Relaxed structures from a DFT study of SiH2Cl2 adsorbed on bare Ge(100), with buckled dimers (p(2×2))

They can include metastable forms and reference structures, such as a clean host or a free molecule. Learned potentials proposed many of the starting structures, and made any amorphous part.

A slab (Cl2Ge56H18Si), relaxed in r2SCAN+rVV10 with the first 32 atoms held:
77
Lattice="11.3135 0 0 0 11.3135 0 0 0 31" pbc="T T F"
H 3.683 0.842 5.007
H 9.322 0.855 5
H 4.815 1.974 5.007
H 10.459 1.992 5
H 0.855 3.665 5
H 6.498 3.683 5.007
H 1.992 4.802 5
H 7.63 4.815 5.007
H 3.665 6.511 5
H 9.34 6.498 5.007
H 4.802 7.649 5
H 10.472 7.63 5.007
H 0.842 9.34 5.007
H 6.511 9.322 5
H 1.974 10.472 5.007
H 7.649 10.459 5
Ge 2.828 0 5.938
Ge 8.485 0 5.938
Ge 0 2.828 5.938
Ge 5.657 2.828 5.938
Ge 2.828 5.657 5.938
Ge 8.485 5.657 5.938
Ge 0 8.485 5.938
Ge 5.657 8.485 5.938
Ge 1.414 1.414 7.353
Ge 7.071 1.414 7.353
Ge 4.243 4.243 7.353
Ge 9.899 4.243 7.353
Ge 1.414 7.071 7.353
Ge 7.071 7.071 7.353
Ge 4.243 9.899 7.353
Ge 9.899 9.899 7.353
Ge 11.307 0.013 8.757
Ge 8.52 2.788 8.76
Ge 2.781 2.877 8.756
Ge 0.001 5.659 8.77
Ge 5.643 5.661 8.759
Ge 2.87 8.442 8.758
Ge 8.448 8.523 8.764
Ge 5.68 11.294 8.755
Ge 4.233 1.433 10.052
Ge 7.098 4.237 10.089
Ge 9.877 7.104 10.113
Ge 1.421 9.865 10.078
Ge 9.916 1.395 10.249
Ge 1.393 4.267 10.262
Ge 4.26 7.046 10.255
Ge 7.059 9.912 10.266
Ge 2.849 11.309 11.419
Ge 5.645 2.823 11.452
Ge 8.502 5.63 11.491
Ge 0.03 8.482 11.501
Ge 11.27 2.863 11.703
Ge 2.79 5.699 11.723
Ge 5.678 8.45 11.713
Ge 8.519 11.292 11.718
Ge 1.464 1.357 12.942
Ge 7.154 1.585 13.024
Ge 4.284 4.205 13.015
Ge 4.065 9.807 13.017
Ge 9.773 4.275 13.078
Ge 7.268 7.119 13.081
Ge 1.384 7.211 13.087
Ge 9.855 9.712 13.097
Ge 5.107 0.538 13.794
Ge 6.444 4.973 13.867
Ge 0.686 10.56 13.889
Ge 3.349 2.274 14.212
Ge 10.732 6.24 14.221
Ge 8.1 3.248 14.671
Ge 8.934 8.035 14.747
Ge 2.411 8.882 14.688
Cl 0.128 5.501 16.188
Si 2.771 2.378 16.523
Cl 1.038 1.271 16.764
H 2.512 3.756 16.988
H 3.818 1.732 17.35

A slab (Cl2Ge56H18Si), relaxed in r2SCAN+rVV10 with the first 32 atoms held:
77
Lattice="11.3135 0 0 0 11.3135 0 0 0 31" pbc="T T F"
H 3.683 0.842 5.007
H 9.322 0.855 5
H 4.815 1.974 5.007
H 10.459 1.992 5
H 0.855 3.665 5
H 6.498 3.683 5.007
H 1.992 4.802 5
H 7.63 4.815 5.007
H 3.665 6.511 5
H 9.34 6.498 5.007
H 4.802 7.649 5
H 10.472 7.63 5.007
H 0.842 9.34 5.007
H 6.511 9.322 5
H 1.974 10.472 5.007
H 7.649 10.459 5
Ge 2.828 0 5.938
Ge 8.485 0 5.938
Ge 0 2.828 5.938
Ge 5.657 2.828 5.938
Ge 2.828 5.657 5.938
Ge 8.485 5.657 5.938
Ge 0 8.485 5.938
Ge 5.657 8.485 5.938
Ge 1.414 1.414 7.353
Ge 7.071 1.414 7.353
Ge 4.243 4.243 7.353
Ge 9.899 4.243 7.353
Ge 1.414 7.071 7.353
Ge 7.071 7.071 7.353
Ge 4.243 9.899 7.353
Ge 9.899 9.899 7.353
Ge 11.304 0.009 8.761
Ge 8.53 2.781 8.758
Ge 2.783 2.874 8.762
Ge 0.01 5.65 8.758
Ge 5.649 5.664 8.761
Ge 2.873 8.439 8.758
Ge 8.438 8.532 8.761
Ge 5.663 11.308 8.761
Ge 4.225 1.444 10.084
Ge 7.099 4.221 10.078
Ge 9.884 7.099 10.075
Ge 1.442 9.88 10.077
Ge 9.918 1.391 10.264
Ge 1.386 4.263 10.264
Ge 4.261 7.048 10.261
Ge 7.046 9.925 10.264
Ge 2.833 0 11.465
Ge 5.657 2.841 11.472
Ge 8.494 5.663 11.453
Ge 11.312 8.498 11.464
Ge 8.476 0.009 11.727
Ge 11.302 2.831 11.724
Ge 2.821 5.658 11.719
Ge 5.654 8.484 11.715
Ge 1.554 1.434 13.049
Ge 7.223 7.084 13.019
Ge 7.098 1.582 13.071
Ge 4.197 4.084 13.052
Ge 9.729 4.211 13.065
Ge 1.433 7.224 13.051
Ge 9.848 9.741 13.063
Ge 4.094 9.867 13.058
Ge 4.957 0.698 13.835
Ge 10.603 6.352 13.833
Ge 0.674 10.614 13.846
Ge 6.313 4.984 13.886
Ge 3.258 2.375 14.659
Ge 8.035 3.278 14.706
Ge 8.899 8.027 14.657
Ge 2.38 8.928 14.652
H 2.718 5.629 15.648
Cl 5.379 6.508 16.328
Si 3.453 5.988 16.874
H 2.889 7.128 17.611
Cl 3.536 4.373 18.111

A slab (Cl2Ge56H18Si), relaxed in r2SCAN+rVV10 with the first 32 atoms held:
77
Lattice="11.3135 0 0 0 11.3135 0 0 0 31" pbc="T T F"
H 3.683 0.842 5.007
H 9.322 0.855 5
H 4.815 1.974 5.007
H 10.459 1.992 5
H 0.855 3.665 5
H 6.498 3.683 5.007
H 1.992 4.802 5
H 7.63 4.815 5.007
H 3.665 6.511 5
H 9.34 6.498 5.007
H 4.802 7.649 5
H 10.472 7.63 5.007
H 0.842 9.34 5.007
H 6.511 9.322 5
H 1.974 10.472 5.007
H 7.649 10.459 5
Ge 2.828 0 5.938
Ge 8.485 0 5.938
Ge 0 2.828 5.938
Ge 5.657 2.828 5.938
Ge 2.828 5.657 5.938
Ge 8.485 5.657 5.938
Ge 0 8.485 5.938
Ge 5.657 8.485 5.938
Ge 1.414 1.414 7.353
Ge 7.071 1.414 7.353
Ge 4.243 4.243 7.353
Ge 9.899 4.243 7.353
Ge 1.414 7.071 7.353
Ge 7.071 7.071 7.353
Ge 4.243 9.899 7.353
Ge 9.899 9.899 7.353
Ge 11.305 0.009 8.761
Ge 8.53 2.781 8.758
Ge 2.783 2.874 8.762
Ge 0.011 5.649 8.758
Ge 5.65 5.664 8.761
Ge 2.873 8.438 8.758
Ge 8.439 8.532 8.761
Ge 5.664 11.307 8.761
Ge 4.224 1.442 10.084
Ge 7.099 4.22 10.078
Ge 9.883 7.097 10.075
Ge 1.441 9.879 10.076
Ge 9.919 1.391 10.264
Ge 1.387 4.262 10.264
Ge 4.262 7.047 10.261
Ge 7.047 9.925 10.264
Ge 2.832 -0.001 11.464
Ge 5.657 2.839 11.471
Ge 8.493 5.662 11.453
Ge -0.001 8.495 11.465
Ge 8.477 0.008 11.727
Ge 11.303 2.831 11.723
Ge 2.822 5.657 11.719
Ge 5.655 8.483 11.714
Ge 1.556 1.434 13.049
Ge 7.224 7.084 13.02
Ge 7.1 1.581 13.07
Ge 4.2 4.083 13.051
Ge 9.731 4.21 13.064
Ge 1.435 7.223 13.052
Ge 9.851 9.741 13.063
Ge 4.095 9.867 13.057
Ge 4.96 0.697 13.833
Ge 10.605 6.352 13.833
Ge 0.678 10.613 13.847
Ge 6.314 4.984 13.889
Ge 3.26 2.374 14.658
Ge 8.037 3.277 14.705
Ge 8.902 8.027 14.657
Ge 2.384 8.926 14.653
H 2.774 5.615 15.643
Cl 5.451 6.41 16.364
Si 3.501 5.947 16.881
H 2.964 7.103 17.612
Cl 3.522 4.329 18.115

A slab (Cl2Ge56H18Si), relaxed in r2SCAN+rVV10 with the first 32 atoms held:
77
Lattice="11.3135 0 0 0 11.3135 0 0 0 31" pbc="T T F"
H 3.683 0.842 5.007
H 9.322 0.855 5
H 4.815 1.974 5.007
H 10.459 1.992 5
H 0.855 3.665 5
H 6.498 3.683 5.007
H 1.992 4.802 5
H 7.63 4.815 5.007
H 3.665 6.511 5
H 9.34 6.498 5.007
H 4.802 7.649 5
H 10.472 7.63 5.007
H 0.842 9.34 5.007
H 6.511 9.322 5
H 1.974 10.472 5.007
H 7.649 10.459 5
Ge 2.828 0 5.938
Ge 8.485 0 5.938
Ge 0 2.828 5.938
Ge 5.657 2.828 5.938
Ge 2.828 5.657 5.938
Ge 8.485 5.657 5.938
Ge 0 8.485 5.938
Ge 5.657 8.485 5.938
Ge 1.414 1.414 7.353
Ge 7.071 1.414 7.353
Ge 4.243 4.243 7.353
Ge 9.899 4.243 7.353
Ge 1.414 7.071 7.353
Ge 7.071 7.071 7.353
Ge 4.243 9.899 7.353
Ge 9.899 9.899 7.353
Ge 5.658 0.005 8.766
Ge 11.304 0.005 8.764
Ge 8.531 2.784 8.754
Ge 2.79 2.868 8.768
Ge 0.021 5.634 8.754
Ge 5.647 5.67 8.759
Ge 2.863 8.446 8.754
Ge 8.441 8.528 8.758
Ge 4.218 1.44 10.113
Ge 7.09 4.214 10.073
Ge 9.901 7.09 10.056
Ge 1.452 9.889 10.092
Ge 4.247 7.052 10.247
Ge 9.918 1.399 10.257
Ge 1.392 4.252 10.272
Ge 7.045 9.926 10.253
Ge 8.501 5.661 11.424
Ge 11.294 8.494 11.444
Ge 2.804 0.032 11.501
Ge 5.665 2.851 11.498
Ge 8.457 0.026 11.707
Ge 0.011 2.801 11.735
Ge 2.821 5.665 11.72
Ge 5.598 8.53 11.69
Ge 7.105 7.032 12.936
Ge 9.711 4.17 13.031
Ge 1.469 7.272 13.043
Ge 9.979 9.874 12.971
Ge 1.532 1.39 13.093
Ge 7.085 1.567 13.088
Ge 4.176 4.094 13.086
Ge 4.046 9.873 13.09
Ge 4.926 0.704 13.838
Ge 10.73 6.23 13.801
Ge 6.318 4.935 13.906
Ge 8.986 7.988 14.18
Ge 0.59 10.722 14.238
Ge 3.234 2.378 14.668
Ge 8.057 3.254 14.712
Ge 2.376 8.917 14.741
Cl 11.023 11.29 16.193
Si 8.323 8.262 16.444
H 7.596 9.539 16.625
Cl 6.984 6.727 16.858
H 9.437 8.14 17.409

A slab (Cl2Ge56H18Si), relaxed in r2SCAN+rVV10 with the first 32 atoms held:
77
Lattice="11.3135 0 0 0 11.3135 0 0 0 31" pbc="T T F"
H 3.683 0.842 5.007
H 9.322 0.855 5
H 4.815 1.974 5.007
H 10.459 1.992 5
H 0.855 3.665 5
H 6.498 3.683 5.007
H 1.992 4.802 5
H 7.63 4.815 5.007
H 3.665 6.511 5
H 9.34 6.498 5.007
H 4.802 7.649 5
H 10.472 7.63 5.007
H 0.842 9.34 5.007
H 6.511 9.322 5
H 1.974 10.472 5.007
H 7.649 10.459 5
Ge 2.828 0 5.938
Ge 8.485 0 5.938
Ge 0 2.828 5.938
Ge 5.657 2.828 5.938
Ge 2.828 5.657 5.938
Ge 8.485 5.657 5.938
Ge 0 8.485 5.938
Ge 5.657 8.485 5.938
Ge 1.414 1.414 7.353
Ge 7.071 1.414 7.353
Ge 4.243 4.243 7.353
Ge 9.899 4.243 7.353
Ge 1.414 7.071 7.353
Ge 7.071 7.071 7.353
Ge 4.243 9.899 7.353
Ge 9.899 9.899 7.353
Ge 11.302 0.005 8.758
Ge 8.53 2.782 8.761
Ge 2.784 2.873 8.758
Ge 0.008 5.649 8.761
Ge 5.652 5.667 8.758
Ge 2.874 8.441 8.761
Ge 8.44 8.53 8.761
Ge 5.665 11.305 8.761
Ge 4.218 1.438 10.078
Ge 7.095 4.225 10.079
Ge 9.876 7.094 10.082
Ge 1.43 9.874 10.078
Ge 9.918 1.384 10.263
Ge 1.393 4.263 10.261
Ge 4.272 7.051 10.262
Ge 7.05 9.92 10.265
Ge 5.661 2.833 11.458
Ge 8.49 5.654 11.472
Ge 0.001 8.479 11.472
Ge 2.822 11.309 11.456
Ge 0.004 2.814 11.711
Ge 2.842 5.652 11.711
Ge 5.663 8.486 11.728
Ge 8.483 11.306 11.729
Ge 7.09 1.58 13.039
Ge 4.074 9.88 13.035
Ge 1.57 1.441 13.055
Ge 4.214 4.085 13.055
Ge 9.751 4.186 13.05
Ge 7.231 7.095 13.069
Ge 1.469 7.218 13.05
Ge 9.874 9.738 13.07
Ge 6.354 4.956 13.839
Ge 10.662 6.306 13.82
Ge 0.7 10.615 13.841
Ge 4.946 0.708 13.889
H 7.035 9.892 14.583
Ge 3.236 2.419 14.694
Ge 8.041 3.261 14.669
Ge 8.985 7.983 14.66
Ge 2.396 8.928 14.667
H 5.546 0.095 15.803
Si 6.616 10.34 15.917
Cl 8.17 11.196 16.902
Cl 5.78 8.81 16.955

A slab (Cl2Ge56H18Si), relaxed in r2SCAN+rVV10 with the first 32 atoms held:
77
Lattice="11.3135 0 0 0 11.3135 0 0 0 31" pbc="T T F"
H 3.683 0.842 5.007
H 9.322 0.855 5
H 4.815 1.974 5.007
H 10.459 1.992 5
H 0.855 3.665 5
H 6.498 3.683 5.007
H 1.992 4.802 5
H 7.63 4.815 5.007
H 3.665 6.511 5
H 9.34 6.498 5.007
H 4.802 7.649 5
H 10.472 7.63 5.007
H 0.842 9.34 5.007
H 6.511 9.322 5
H 1.974 10.472 5.007
H 7.649 10.459 5
Ge 2.828 0 5.938
Ge 8.485 0 5.938
Ge 0 2.828 5.938
Ge 5.657 2.828 5.938
Ge 2.828 5.657 5.938
Ge 8.485 5.657 5.938
Ge 0 8.485 5.938
Ge 5.657 8.485 5.938
Ge 1.414 1.414 7.353
Ge 7.071 1.414 7.353
Ge 4.243 4.243 7.353
Ge 9.899 4.243 7.353
Ge 1.414 7.071 7.353
Ge 7.071 7.071 7.353
Ge 4.243 9.899 7.353
Ge 9.899 9.899 7.353
Ge 11.305 0.007 8.762
Ge 8.53 2.784 8.758
Ge 2.784 2.875 8.759
Ge 0.008 5.65 8.76
Ge 5.648 5.664 8.762
Ge 2.873 8.441 8.76
Ge 8.44 8.532 8.761
Ge 5.665 11.302 8.758
Ge 4.217 1.428 10.073
Ge 7.091 4.214 10.079
Ge 9.873 7.091 10.08
Ge 1.433 9.871 10.083
Ge 9.92 1.394 10.262
Ge 1.394 4.269 10.26
Ge 4.266 7.053 10.263
Ge 7.05 9.924 10.265
Ge 2.821 0.002 11.465
Ge 5.646 2.819 11.457
Ge 8.472 5.664 11.462
Ge 11.308 8.482 11.473
Ge 8.482 0.007 11.724
Ge 11.308 2.839 11.714
Ge 2.828 5.663 11.719
Ge 5.656 8.491 11.722
Ge 4.222 4.086 13.025
Ge 9.751 4.234 13.046
Ge 7.227 7.105 13.049
Ge 1.555 1.453 13.052
Ge 7.114 1.587 13.066
Ge 1.457 7.233 13.069
Ge 9.864 9.751 13.063
Ge 4.098 9.889 13.056
Ge 4.973 0.715 13.84
Ge 10.624 6.369 13.838
Ge 0.691 10.626 13.844
Ge 6.329 4.989 13.896
Ge 3.264 2.404 14.644
Ge 8.071 3.287 14.678
Ge 8.92 8.044 14.671
Ge 2.396 8.946 14.67
Cl 5.31 5.747 16.445
H 5.702 2.892 16.564
Si 5.324 3.959 17.503
H 3.99 3.814 18.104
Cl 6.726 4.096 18.971

A slab (Cl2Ge56H18Si), relaxed in r2SCAN+rVV10 with the first 32 atoms held:
77
Lattice="11.3135 0 0 0 11.3135 0 0 0 31" pbc="T T F"
H 3.683 0.842 5.007
H 9.322 0.855 5
H 4.815 1.974 5.007
H 10.459 1.992 5
H 0.855 3.665 5
H 6.498 3.683 5.007
H 1.992 4.802 5
H 7.63 4.815 5.007
H 3.665 6.511 5
H 9.34 6.498 5.007
H 4.802 7.649 5
H 10.472 7.63 5.007
H 0.842 9.34 5.007
H 6.511 9.322 5
H 1.974 10.472 5.007
H 7.649 10.459 5
Ge 2.828 0 5.938
Ge 8.485 0 5.938
Ge 0 2.828 5.938
Ge 5.657 2.828 5.938
Ge 2.828 5.657 5.938
Ge 8.485 5.657 5.938
Ge 0 8.485 5.938
Ge 5.657 8.485 5.938
Ge 1.414 1.414 7.353
Ge 7.071 1.414 7.353
Ge 4.243 4.243 7.353
Ge 9.899 4.243 7.353
Ge 1.414 7.071 7.353
Ge 7.071 7.071 7.353
Ge 4.243 9.899 7.353
Ge 9.899 9.899 7.353
Ge 11.306 0.006 8.759
Ge 8.53 2.783 8.76
Ge 2.781 2.873 8.758
Ge 0.007 5.649 8.761
Ge 5.651 5.67 8.758
Ge 2.876 8.44 8.761
Ge 8.438 8.529 8.761
Ge 5.664 11.305 8.761
Ge 4.217 1.438 10.077
Ge 7.098 4.229 10.075
Ge 9.874 7.093 10.083
Ge 1.44 9.878 10.08
Ge 9.919 1.386 10.261
Ge 1.392 4.264 10.261
Ge 4.271 7.052 10.264
Ge 7.047 9.917 10.265
Ge 5.658 2.838 11.446
Ge 8.489 5.655 11.479
Ge 0.004 8.483 11.463
Ge 2.836 11.306 11.47
Ge 0.003 2.816 11.713
Ge 2.838 5.653 11.712
Ge 5.662 8.483 11.735
Ge 8.482 11.306 11.721
Ge 7.079 1.576 13.018
Ge 4.218 4.088 13.05
Ge 1.453 7.215 13.045
Ge 1.574 1.448 13.056
Ge 9.746 4.181 13.06
Ge 7.232 7.1 13.08
Ge 9.876 9.742 13.057
Ge 4.08 9.864 13.064
Ge 6.356 4.956 13.845
Ge 10.641 6.314 13.822
Ge 0.7 10.621 13.83
Ge 4.957 0.693 13.888
Ge 3.25 2.415 14.684
Ge 8.03 3.241 14.661
Ge 8.978 8.008 14.663
Ge 2.374 8.922 14.669
H 7.708 10.605 15.308
H 5.537 0.294 15.864
Si 6.636 10.672 16.313
Cl 5.77 8.852 16.568
Cl 7.355 0.086 18.065

A slab (Cl2Ge56H18Si), relaxed in r2SCAN+rVV10 with the first 32 atoms held:
77
Lattice="11.3135 0 0 0 11.3135 0 0 0 31" pbc="T T F"
H 3.683 0.842 5.007
H 9.322 0.855 5
H 4.815 1.974 5.007
H 10.459 1.992 5
H 0.855 3.665 5
H 6.498 3.683 5.007
H 1.992 4.802 5
H 7.63 4.815 5.007
H 3.665 6.511 5
H 9.34 6.498 5.007
H 4.802 7.649 5
H 10.472 7.63 5.007
H 0.842 9.34 5.007
H 6.511 9.322 5
H 1.974 10.472 5.007
H 7.649 10.459 5
Ge 2.828 0 5.938
Ge 8.485 0 5.938
Ge 0 2.828 5.938
Ge 5.657 2.828 5.938
Ge 2.828 5.657 5.938
Ge 8.485 5.657 5.938
Ge 0 8.485 5.938
Ge 5.657 8.485 5.938
Ge 1.414 1.414 7.353
Ge 7.071 1.414 7.353
Ge 4.243 4.243 7.353
Ge 9.899 4.243 7.353
Ge 1.414 7.071 7.353
Ge 7.071 7.071 7.353
Ge 4.243 9.899 7.353
Ge 9.899 9.899 7.353
Ge 11.305 0.012 8.756
Ge 8.526 2.788 8.757
Ge 2.784 2.873 8.764
Ge 0.015 5.642 8.762
Ge 5.645 5.666 8.756
Ge 2.869 8.444 8.757
Ge 8.449 8.521 8.76
Ge 5.661 11.309 8.765
Ge 4.216 1.44 10.096
Ge 7.087 4.224 10.075
Ge 9.886 7.085 10.084
Ge 1.434 9.884 10.075
Ge 9.926 1.402 10.255
Ge 1.396 4.26 10.276
Ge 4.254 7.043 10.255
Ge 7.055 9.915 10.253
Ge 8.511 5.616 11.448
Ge 0.041 8.46 11.447
Ge 5.669 2.828 11.477
Ge 2.829 11.301 11.478
Ge 8.476 0.016 11.7
Ge 11.307 2.825 11.735
Ge 2.831 5.663 11.735
Ge 5.64 8.494 11.7
Ge 7.147 7.015 12.985
Ge 9.956 9.822 12.983
Ge 1.576 1.451 13.073
Ge 7.107 1.563 13.069
Ge 4.206 4.08 13.073
Ge 9.736 4.219 13.052
Ge 1.436 7.233 13.052
Ge 4.093 9.862 13.071
Ge 4.971 0.684 13.853
Ge 6.359 4.883 13.877
Ge 0.772 10.61 13.877
Ge 10.83 6.138 14.144
Ge 9.061 7.909 14.233
Ge 3.275 2.381 14.693
Ge 8.09 3.232 14.696
Ge 2.422 8.879 14.696
Cl 7.049 10.138 16.171
Cl 11.258 5.71 16.263
Si 8.421 8.593 16.406
H 7.74 7.516 17.162
H 9.561 9.137 17.178
